Relaxed structures from a DFT study of the etch step *NbBr3 + *Br → NbBr4(g) (the Nb is an adatom, and takes Br from the terrace) on Nb(110) with 3.3 Br per nm² on its terrace

They can include metastable forms and reference structures, such as a clean host or a free molecule. Learned potentials proposed many of the starting structures, and made any amorphous part.

A slab (Br7Nb65), relaxed in r2SCAN+rVV10 with the first 32 atoms held:
72
Lattice="11.4108 0 0 -3.8036 10.7582 0 0 0 22.5" pbc="T T F"
Nb 0.951 1.345 6
Nb 3.804 1.345 6
Nb 6.656 1.345 6
Nb 9.509 1.345 6
Nb 0 4.034 6
Nb 2.853 4.034 6
Nb 5.705 4.034 6
Nb 8.558 4.034 6
Nb -0.951 6.724 6
Nb 1.902 6.724 6
Nb 4.755 6.724 6
Nb 7.607 6.724 6
Nb -1.902 9.413 6
Nb 0.951 9.413 6
Nb 3.804 9.413 6
Nb 6.656 9.413 6
Nb 0 0 8.329
Nb 2.853 0 8.329
Nb 5.705 0 8.329
Nb 8.558 0 8.329
Nb -0.951 2.69 8.329
Nb 1.902 2.69 8.329
Nb 4.755 2.69 8.329
Nb 7.607 2.69 8.329
Nb -1.902 5.379 8.329
Nb 0.951 5.379 8.329
Nb 3.804 5.379 8.329
Nb 6.656 5.379 8.329
Nb -2.853 8.069 8.329
Nb 0 8.069 8.329
Nb 2.853 8.069 8.329
Nb 5.705 8.069 8.329
Nb 6.649 1.339 10.626
Nb -0.951 6.736 10.622
Nb 1.86 6.721 10.633
Nb 4.73 6.728 10.584
Nb -1.919 9.4 10.587
Nb 6.645 9.423 10.638
Nb 3.788 9.462 10.556
Nb 3.817 1.343 10.67
Nb 0.961 1.35 10.652
Nb 9.518 1.36 10.691
Nb -0.004 4.026 10.697
Nb 2.84 4.022 10.687
Nb 5.744 4.032 10.676
Nb 8.569 4.027 10.722
Nb 7.619 6.686 10.699
Nb 0.933 9.428 10.656
Nb 3.746 5.422 12.82
Nb 5.604 8.131 12.801
Nb 7.587 2.574 12.909
Nb -1.809 5.444 12.891
Nb -2.851 8.088 12.944
Nb -0.144 8.102 12.93
Nb 2.765 8.17 12.857
Nb -3.728 10.746 12.907
Nb -1.012 10.665 12.916
Nb 5.694 0.076 12.952
Nb 1.907 2.595 12.973
Nb 4.846 2.704 13.027
Nb 4.682 10.714 13.002
Nb 6.659 5.342 13.125
Nb 0.923 5.391 13.12
Nb -0.873 2.668 13.154
Nb 4.208 7.132 14.774
Br 8.547 4.061 14.943
Br 3.989 1.022 15.001
Br 10.022 0.689 15.07
Br 1.428 7.328 15.122
Br 6.961 7.399 15.097
Br 0.812 3.653 15.179
Br 4.878 4.48 15.19

A slab (Br7Nb65), relaxed in r2SCAN+rVV10 with the first 32 atoms held:
72
Lattice="11.4108 0 0 -3.8036 10.7582 0 0 0 22.5" pbc="T T F"
Nb 0.951 1.345 6
Nb 3.804 1.345 6
Nb 6.656 1.345 6
Nb 9.509 1.345 6
Nb 0 4.034 6
Nb 2.853 4.034 6
Nb 5.705 4.034 6
Nb 8.558 4.034 6
Nb -0.951 6.724 6
Nb 1.902 6.724 6
Nb 4.755 6.724 6
Nb 7.607 6.724 6
Nb -1.902 9.413 6
Nb 0.951 9.413 6
Nb 3.804 9.413 6
Nb 6.656 9.413 6
Nb 0 0 8.329
Nb 2.853 0 8.329
Nb 5.705 0 8.329
Nb 8.558 0 8.329
Nb -0.951 2.69 8.329
Nb 1.902 2.69 8.329
Nb 4.755 2.69 8.329
Nb 7.607 2.69 8.329
Nb -1.902 5.379 8.329
Nb 0.951 5.379 8.329
Nb 3.804 5.379 8.329
Nb 6.656 5.379 8.329
Nb -2.853 8.069 8.329
Nb 0 8.069 8.329
Nb 2.853 8.069 8.329
Nb 5.705 8.069 8.329
Nb 6.636 1.35 10.636
Nb -0.955 6.737 10.609
Nb 1.854 6.722 10.576
Nb 4.743 6.722 10.578
Nb -1.905 9.389 10.591
Nb 6.655 9.423 10.647
Nb 3.792 9.468 10.561
Nb 0.963 1.348 10.652
Nb 3.823 1.343 10.684
Nb 9.51 1.364 10.69
Nb -0.016 4.03 10.693
Nb 2.846 4.024 10.691
Nb 5.751 4.037 10.675
Nb 8.568 4.031 10.723
Nb 7.629 6.691 10.699
Nb 0.929 9.443 10.671
Nb 3.72 5.465 12.843
Nb 2.8 8.137 12.755
Nb 5.604 8.13 12.816
Nb 7.574 2.581 12.932
Nb -1.802 5.48 12.914
Nb -1.016 10.663 12.896
Nb -3.722 10.755 12.91
Nb 1.904 2.601 12.996
Nb 4.857 2.738 13.018
Nb 0.935 5.412 12.998
Nb -2.812 8.081 12.968
Nb -0.08 8.081 12.996
Nb 4.7 10.748 12.996
Nb 5.716 0.079 13.053
Nb -0.881 2.677 13.143
Nb 6.668 5.364 13.117
Nb 4.113 7.223 14.765
Br 8.537 4.078 14.943
Br 3.711 1.25 14.971
Br 10.047 0.707 15.075
Br 0.775 3.793 15.129
Br 6.994 7.445 15.099
Br 4.887 4.587 15.187
Br 1.697 8.755 15.173

A slab (Br7Nb65), relaxed in r2SCAN+rVV10 with the first 32 atoms held:
72
Lattice="11.4108 0 0 -3.8036 10.7582 0 0 0 22.5" pbc="T T F"
Nb 0.951 1.345 6
Nb 3.804 1.345 6
Nb 6.656 1.345 6
Nb 9.509 1.345 6
Nb 0 4.034 6
Nb 2.853 4.034 6
Nb 5.705 4.034 6
Nb 8.558 4.034 6
Nb -0.951 6.724 6
Nb 1.902 6.724 6
Nb 4.755 6.724 6
Nb 7.607 6.724 6
Nb -1.902 9.413 6
Nb 0.951 9.413 6
Nb 3.804 9.413 6
Nb 6.656 9.413 6
Nb 0 0 8.329
Nb 2.853 0 8.329
Nb 5.705 0 8.329
Nb 8.558 0 8.329
Nb -0.951 2.69 8.329
Nb 1.902 2.69 8.329
Nb 4.755 2.69 8.329
Nb 7.607 2.69 8.329
Nb -1.902 5.379 8.329
Nb 0.951 5.379 8.329
Nb 3.804 5.379 8.329
Nb 6.656 5.379 8.329
Nb -2.853 8.069 8.329
Nb 0 8.069 8.329
Nb 2.853 8.069 8.329
Nb 5.705 8.069 8.329
Nb 0.957 1.353 10.648
Nb -0.94 6.735 10.601
Nb 1.852 6.724 10.567
Nb 4.725 6.733 10.585
Nb -1.91 9.406 10.572
Nb 3.786 9.449 10.638
Nb 6.649 9.434 10.645
Nb 6.644 1.335 10.654
Nb 3.822 1.358 10.671
Nb 9.513 1.351 10.697
Nb -0.009 4.018 10.69
Nb 2.846 4.035 10.689
Nb 5.751 4.047 10.675
Nb 8.573 4.025 10.72
Nb 7.633 6.691 10.693
Nb 0.942 9.44 10.661
Nb 5.66 8.118 12.782
Nb 0.091 -0.001 12.918
Nb 7.582 2.593 12.906
Nb -1.783 5.436 12.893
Nb 3.71 5.479 12.851
Nb -2.769 8.078 12.917
Nb -0.107 8.106 12.873
Nb 2.727 8.133 12.884
Nb -0.989 10.692 12.896
Nb 5.659 0.109 13.031
Nb 1.913 2.611 12.977
Nb 4.833 2.776 13.013
Nb 0.944 5.442 13.003
Nb 6.691 5.359 13.113
Nb 4.715 10.74 13.13
Nb -0.882 2.644 13.156
Nb 4.314 7.227 14.794
Br 8.548 4.057 14.943
Br 3.78 1.243 14.98
Br 10.164 0.715 15.138
Br 0.779 3.808 15.113
Br 7.106 7.465 15.087
Br 4.911 4.621 15.19
Br 3.113 9.646 15.206

A slab (Br3Nb64), relaxed in r2SCAN+rVV10 with the first 32 atoms held:
67
Lattice="11.4108 0 0 -3.8036 10.7582 0 0 0 22.5" pbc="T T F"
Nb 0.951 1.345 6
Nb 3.804 1.345 6
Nb 6.656 1.345 6
Nb 9.509 1.345 6
Nb 0 4.034 6
Nb 2.853 4.034 6
Nb 5.705 4.034 6
Nb 8.558 4.034 6
Nb -0.951 6.724 6
Nb 1.902 6.724 6
Nb 4.755 6.724 6
Nb 7.607 6.724 6
Nb -1.902 9.413 6
Nb 0.951 9.413 6
Nb 3.804 9.413 6
Nb 6.656 9.413 6
Nb 0 0 8.329
Nb 2.853 0 8.329
Nb 5.705 0 8.329
Nb 8.558 0 8.329
Nb -0.951 2.69 8.329
Nb 1.902 2.69 8.329
Nb 4.755 2.69 8.329
Nb 7.607 2.69 8.329
Nb -1.902 5.379 8.329
Nb 0.951 5.379 8.329
Nb 3.804 5.379 8.329
Nb 6.656 5.379 8.329
Nb -2.853 8.069 8.329
Nb 0 8.069 8.329
Nb 2.853 8.069 8.329
Nb 5.705 8.069 8.329
Nb 6.654 1.328 10.64
Nb 9.506 1.348 10.648
Nb 5.718 4.054 10.634
Nb -0.944 6.723 10.64
Nb 1.902 6.735 10.621
Nb 4.736 6.73 10.629
Nb -1.905 9.389 10.61
Nb 3.806 9.414 10.636
Nb 6.652 9.42 10.633
Nb 0.969 1.343 10.691
Nb 3.82 1.341 10.696
Nb -0.012 4.031 10.74
Nb 2.843 4.023 10.697
Nb 8.567 4.043 10.726
Nb 7.59 6.729 10.662
Nb 0.964 9.417 10.657
Nb 3.788 5.409 12.849
Nb 7.604 2.618 12.936
Nb 4.821 2.752 12.899
Nb 6.567 5.448 12.934
Nb 0.015 8.054 12.87
Nb 2.851 8.079 12.889
Nb 5.662 8.084 12.887
Nb 8.531 8.077 12.861
Nb -3.776 10.74 12.853
Nb -0.964 10.655 12.923
Nb 1.978 10.724 12.936
Nb 4.769 10.75 12.886
Nb 1.927 2.624 13.016
Nb 10.459 2.609 12.982
Nb -1.912 5.502 12.986
Nb 0.947 5.454 12.951
Br 3.802 1.36 14.93
Br 0.416 3.797 15.011
Br 8.09 4.318 14.975

A slab (Br7Nb65), relaxed in r2SCAN+rVV10 with the first 32 atoms held:
72
Lattice="11.4108 0 0 -3.8036 10.7582 0 0 0 22.5" pbc="T T F"
Nb 0.951 1.345 6
Nb 3.804 1.345 6
Nb 6.656 1.345 6
Nb 9.509 1.345 6
Nb 0 4.034 6
Nb 2.853 4.034 6
Nb 5.705 4.034 6
Nb 8.558 4.034 6
Nb -0.951 6.724 6
Nb 1.902 6.724 6
Nb 4.755 6.724 6
Nb 7.607 6.724 6
Nb -1.902 9.413 6
Nb 0.951 9.413 6
Nb 3.804 9.413 6
Nb 6.656 9.413 6
Nb 0 0 8.329
Nb 2.853 0 8.329
Nb 5.705 0 8.329
Nb 8.558 0 8.329
Nb -0.951 2.69 8.329
Nb 1.902 2.69 8.329
Nb 4.755 2.69 8.329
Nb 7.607 2.69 8.329
Nb -1.902 5.379 8.329
Nb 0.951 5.379 8.329
Nb 3.804 5.379 8.329
Nb 6.656 5.379 8.329
Nb -2.853 8.069 8.329
Nb 0 8.069 8.329
Nb 2.853 8.069 8.329
Nb 5.705 8.069 8.329
Nb 0.933 1.313 10.601
Nb 6.639 1.344 10.572
Nb 3.815 1.359 10.599
Nb 9.504 1.363 10.631
Nb 2.861 3.997 10.622
Nb 1.923 6.694 10.624
Nb 4.8 6.726 10.621
Nb 3.811 9.413 10.636
Nb 0.015 4.038 10.689
Nb 5.719 4.041 10.692
Nb 8.564 4.055 10.677
Nb 7.606 6.697 10.658
Nb -0.947 6.764 10.687
Nb -1.909 9.407 10.704
Nb 0.915 9.418 10.692
Nb 6.658 9.42 10.705
Nb 2.922 8.061 12.815
Nb 2.824 0.122 12.891
Nb 5.682 0.082 12.919
Nb 8.505 0.091 12.882
Nb 1.851 2.595 12.899
Nb 4.804 2.598 12.919
Nb 7.54 2.617 12.903
Nb 10.465 2.646 12.903
Nb 1.055 5.341 12.925
Nb 8.481 7.996 12.91
Nb 11.369 0.082 13.045
Nb 3.933 5.368 12.971
Nb 6.777 5.355 13.046
Nb -1.84 5.482 13.027
Nb 5.692 8.036 13.116
Nb -0.027 8.083 13.139
Nb 2.542 6.567 14.908
Br -1.919 9.439 14.941
Br 2.954 3.78 15.044
Br 8.599 3.87 14.972
Br 1.8 9.206 15.118
Br 5.922 9.927 15.077
Br -0.126 6.233 15.264
Br 5.303 6.327 15.256

A slab (Br7Nb65), relaxed in r2SCAN+rVV10 with the first 32 atoms held:
72
Lattice="11.4108 0 0 -3.8036 10.7582 0 0 0 22.5" pbc="T T F"
Nb 0.951 1.345 6
Nb 3.804 1.345 6
Nb 6.656 1.345 6
Nb 9.509 1.345 6
Nb 0 4.034 6
Nb 2.853 4.034 6
Nb 5.705 4.034 6
Nb 8.558 4.034 6
Nb -0.951 6.724 6
Nb 1.902 6.724 6
Nb 4.755 6.724 6
Nb 7.607 6.724 6
Nb -1.902 9.413 6
Nb 0.951 9.413 6
Nb 3.804 9.413 6
Nb 6.656 9.413 6
Nb 0 0 8.329
Nb 2.853 0 8.329
Nb 5.705 0 8.329
Nb 8.558 0 8.329
Nb -0.951 2.69 8.329
Nb 1.902 2.69 8.329
Nb 4.755 2.69 8.329
Nb 7.607 2.69 8.329
Nb -1.902 5.379 8.329
Nb 0.951 5.379 8.329
Nb 3.804 5.379 8.329
Nb 6.656 5.379 8.329
Nb -2.853 8.069 8.329
Nb 0 8.069 8.329
Nb 2.853 8.069 8.329
Nb 5.705 8.069 8.329
Nb 3.781 1.321 10.628
Nb 9.504 1.321 10.622
Nb 6.665 1.37 10.603
Nb 5.708 3.999 10.627
Nb -0.949 6.689 10.64
Nb 4.749 6.677 10.593
Nb 7.639 6.746 10.64
Nb 3.768 9.427 10.647
Nb 6.663 9.428 10.635
Nb 0.954 1.361 10.695
Nb 0.009 4.022 10.69
Nb 2.851 4.04 10.693
Nb 8.569 4.036 10.707
Nb 1.901 6.752 10.667
Nb -1.904 9.442 10.654
Nb 0.943 9.406 10.678
Nb 5.683 8.125 12.78
Nb 5.729 0.072 12.895
Nb 8.479 0.083 12.936
Nb 4.715 2.621 12.863
Nb 7.641 2.617 12.925
Nb 10.388 2.611 12.904
Nb -0.086 8.032 12.908
Nb -2.794 8.077 12.913
Nb 2.856 0.011 13.03
Nb -1.825 5.386 13.026
Nb 1.005 5.444 12.988
Nb 3.883 5.359 12.962
Nb 6.736 5.395 12.978
Nb 2.824 8.072 13.011
Nb 1.908 2.635 13.058
Nb 7.588 10.749 13.112
Nb 5.381 6.773 14.907
Br 0.839 9.507 14.945
Br 5.528 4.014 15.045
Br -0.208 4.096 14.983
Br 5.933 9.602 15.127
Br 1.495 0.921 15.173
Br 8.114 6.54 15.197
Br 2.736 6.45 15.25

A slab (Br7Nb65), relaxed in r2SCAN+rVV10 with the first 32 atoms held:
72
Lattice="11.4108 0 0 -3.8036 10.7582 0 0 0 22.5" pbc="T T F"
Nb 0.951 1.345 6
Nb 3.804 1.345 6
Nb 6.656 1.345 6
Nb 9.509 1.345 6
Nb 0 4.034 6
Nb 2.853 4.034 6
Nb 5.705 4.034 6
Nb 8.558 4.034 6
Nb -0.951 6.724 6
Nb 1.902 6.724 6
Nb 4.755 6.724 6
Nb 7.607 6.724 6
Nb -1.902 9.413 6
Nb 0.951 9.413 6
Nb 3.804 9.413 6
Nb 6.656 9.413 6
Nb 0 0 8.329
Nb 2.853 0 8.329
Nb 5.705 0 8.329
Nb 8.558 0 8.329
Nb -0.951 2.69 8.329
Nb 1.902 2.69 8.329
Nb 4.755 2.69 8.329
Nb 7.607 2.69 8.329
Nb -1.902 5.379 8.329
Nb 0.951 5.379 8.329
Nb 3.804 5.379 8.329
Nb 6.656 5.379 8.329
Nb -2.853 8.069 8.329
Nb 0 8.069 8.329
Nb 2.853 8.069 8.329
Nb 5.705 8.069 8.329
Nb 0.936 1.321 10.608
Nb 9.492 1.345 10.636
Nb 3.823 1.354 10.624
Nb 0.024 4.027 10.636
Nb 2.863 3.996 10.62
Nb 8.576 4.051 10.587
Nb 1.935 6.716 10.616
Nb 4.799 6.727 10.617
Nb 7.601 6.706 10.62
Nb 6.638 1.352 10.669
Nb 5.706 4.023 10.69
Nb -0.958 6.753 10.705
Nb -1.916 9.409 10.705
Nb 0.913 9.407 10.672
Nb 3.807 9.423 10.685
Nb 6.655 9.43 10.699
Nb 10.463 2.665 12.828
Nb 1.014 5.339 12.845
Nb 2.816 0.115 12.89
Nb 1.878 2.636 12.919
Nb 7.666 2.776 12.902
Nb 9.503 5.362 12.949
Nb 2.929 8.038 12.853
Nb 8.458 7.995 12.882
Nb 8.539 0.103 12.973
Nb 11.348 0.064 13.046
Nb 4.768 2.596 13.005
Nb 3.901 5.338 12.968
Nb 6.806 5.338 12.954
Nb 1.805 10.728 13.002
Nb -0.02 8.103 13.142
Nb 5.712 8.066 13.109
Nb 2.421 6.352 14.889
Br -1.922 9.412 14.926
Br 6.591 1.554 14.98
Br 3.103 3.642 15.117
Br -0.332 6.085 15.147
Br 5.961 9.869 15.128
Br 5.294 6.301 15.171
Br 1.743 8.949 15.202
